Relaxed structures: R-3m Bi2Te2S(0001) on P63mc CdS(0001)A

4 cells of Bi2Te2S(0001) on 4 of CdS(0001)A, with [11-20] along [11-20]; the film is strained by −2.6% and −2.6% in the plane and +2.9% along its normal. The learned potential PET-MAD placed the film on the substrate, for up to three pairs of terminations. DFT then relaxed up to 6 Å on each side of the interface, with the rest of the substrate held and the rest of the film rigid, and the same atoms of each slab alone.

The interface (24 Bi, 28 Cd, 40 S and 24 Te atoms), relaxed in r2SCAN+rVV10:
116
Lattice="8.2985 0 0 -4.1492 7.1867 0 0 0 67.2" pbc="T T F"
S 2.058 1.144 7.148
S -0.062 4.819 7.15
S 4.183 4.824 7.152
Cd 0.375 2.621 8.133
Cd 3.745 2.622 8.128
Cd 2.059 5.546 8.128
Cd -2.087 5.992 8.109
S -0.014 2.397 10.623
S 4.146 2.396 10.62
S 2.067 5.999 10.619
S -2.083 5.993 10.674
Cd 2.066 1.191 11.456
Cd 6.214 1.201 11.455
Cd -0.017 4.802 11.455
Cd 4.15 4.799 11.455
S 2.075 1.198 13.996
S 6.224 1.198 13.996
S 0 4.791 13.996
S 4.149 4.791 13.996
Cd 0 2.396 14.836
Cd 4.149 2.396 14.836
Cd -2.075 5.989 14.836
Cd 2.075 5.989 14.836
S 0 2.396 17.377
S 4.149 2.396 17.377
S -2.075 5.989 17.377
S 2.075 5.989 17.377
Cd 2.075 1.198 18.216
Cd 6.224 1.198 18.216
Cd 0 4.791 18.216
Cd 4.149 4.791 18.216
S 2.075 1.198 20.757
S 6.224 1.198 20.757
S 0 4.791 20.757
S 4.149 4.791 20.757
Cd 0 2.396 21.597
Cd 4.149 2.396 21.597
Cd -2.075 5.989 21.597
Cd 2.075 5.989 21.597
S 0 2.396 24.137
S 4.149 2.396 24.137
S -2.075 5.989 24.137
S 2.075 5.989 24.137
Cd 2.073 1.211 24.884
Cd 0.009 4.786 24.878
Cd 4.137 4.786 24.884
Cd 6.221 1.199 25.212
S 2.078 1.184 27.385
S -0.001 4.793 27.378
S 4.165 4.796 27.386
Cd -2.065 5.985 27.779
S 6.225 1.197 27.884
Cd 0.153 2.478 28.498
Cd 4.003 2.48 28.501
Cd 2.081 5.816 28.497
S 2.075 3.593 29.846
Te -2.068 5.98 31.804
Te -0.062 2.344 31.936
Te 4.225 2.348 31.939
Te 2.084 6.062 31.937
Bi 2.089 1.165 33.705
Bi -0.001 4.786 33.701
Bi 4.18 4.788 33.706
Bi 6.237 1.186 33.806
S 2.082 3.584 35.434
S -2.065 3.654 35.541
S -4.077 7.141 35.545
S -0.051 7.141 35.541
Bi 0.017 2.381 37.304
Bi 4.167 2.381 37.304
Bi -2.057 5.974 37.304
Bi 2.092 5.974 37.304
Te 2.092 1.183 39.133
Te 6.241 1.183 39.133
Te 0.017 4.776 39.133
Te 4.167 4.776 39.133
Te -2.057 3.578 42.405
Te 2.092 3.578 42.405
Te -4.132 7.172 42.405
Te 0.017 7.172 42.405
Bi 0.017 2.381 44.234
Bi 4.167 2.381 44.234
Bi -2.057 5.974 44.234
Bi 2.092 5.974 44.234
S 2.092 1.183 46.014
S 6.241 1.183 46.014
S 0.017 4.776 46.014
S 4.167 4.776 46.014
Bi -2.057 3.578 47.795
Bi 2.092 3.578 47.795
Bi -4.132 7.172 47.795
Bi 0.017 7.172 47.795
Te 0.017 2.381 49.624
Te 4.167 2.381 49.624
Te -2.057 5.974 49.624
Te 2.092 5.974 49.624
Te 2.092 1.183 52.896
Te 6.241 1.183 52.896
Te 0.017 4.776 52.896
Te 4.167 4.776 52.896
Bi -2.057 3.578 54.725
Bi 2.092 3.578 54.725
Bi -4.132 7.172 54.725
Bi 0.017 7.172 54.725
S 0.017 2.38 56.498
S 4.167 2.38 56.498
S -2.057 5.973 56.498
S 2.092 5.973 56.498
Bi 2.098 1.189 58.282
Bi 6.247 1.189 58.282
Bi 0.024 4.782 58.282
Bi 4.173 4.782 58.282
Te -2.048 3.583 60.107
Te 2.101 3.583 60.107
Te -4.122 7.177 60.107
Te 0.027 7.177 60.107

The strained slab of R-3m Bi2Te2S(0001) alone (24 Bi, 12 S and 24 Te atoms), relaxed in r2SCAN+rVV10:
60
Lattice="8.2985 0 0 -4.1492 7.1867 0 0 0 43.2" pbc="T T F"
Te 0.006 2.387 7.505
Te 4.156 2.387 7.505
Te -2.068 5.981 7.505
Te 2.081 5.981 7.505
Bi 2.081 1.19 9.331
Bi 6.231 1.19 9.331
Bi 0.007 4.784 9.331
Bi 4.156 4.784 9.331
S -2.066 3.583 11.121
S 2.083 3.583 11.121
S -4.14 7.176 11.121
S 0.009 7.176 11.121
Bi 0.008 2.383 12.892
Bi 4.158 2.383 12.892
Bi -2.066 5.977 12.892
Bi 2.083 5.977 12.892
Te 2.083 1.186 14.72
Te 6.232 1.186 14.72
Te 0.008 4.779 14.72
Te 4.158 4.779 14.72
Te -2.066 3.581 17.992
Te 2.083 3.581 17.992
Te -4.141 7.175 17.992
Te 0.008 7.175 17.992
Bi 0.008 2.383 19.822
Bi 4.158 2.383 19.822
Bi -2.066 5.977 19.822
Bi 2.083 5.977 19.822
S 2.083 1.186 21.602
S 6.232 1.186 21.602
S 0.008 4.779 21.602
S 4.158 4.779 21.602
Bi -2.066 3.581 23.383
Bi 2.083 3.581 23.383
Bi -4.141 7.175 23.383
Bi 0.008 7.175 23.383
Te 0.008 2.383 25.212
Te 4.158 2.383 25.212
Te -2.066 5.977 25.212
Te 2.083 5.977 25.212
Te 2.083 1.186 28.484
Te 6.232 1.186 28.484
Te 0.008 4.779 28.484
Te 4.158 4.779 28.484
Bi -2.066 3.581 30.313
Bi 2.083 3.581 30.313
Bi -4.141 7.175 30.313
Bi 0.008 7.175 30.313
S 0.008 2.382 32.085
S 4.158 2.382 32.085
S -2.066 5.976 32.085
S 2.083 5.976 32.085
Bi 2.089 1.191 33.87
Bi 6.238 1.191 33.87
Bi 0.015 4.785 33.87
Bi 4.164 4.785 33.87
Te -2.057 3.586 35.695
Te 2.092 3.586 35.695
Te -4.131 7.179 35.695
Te 0.018 7.179 35.695
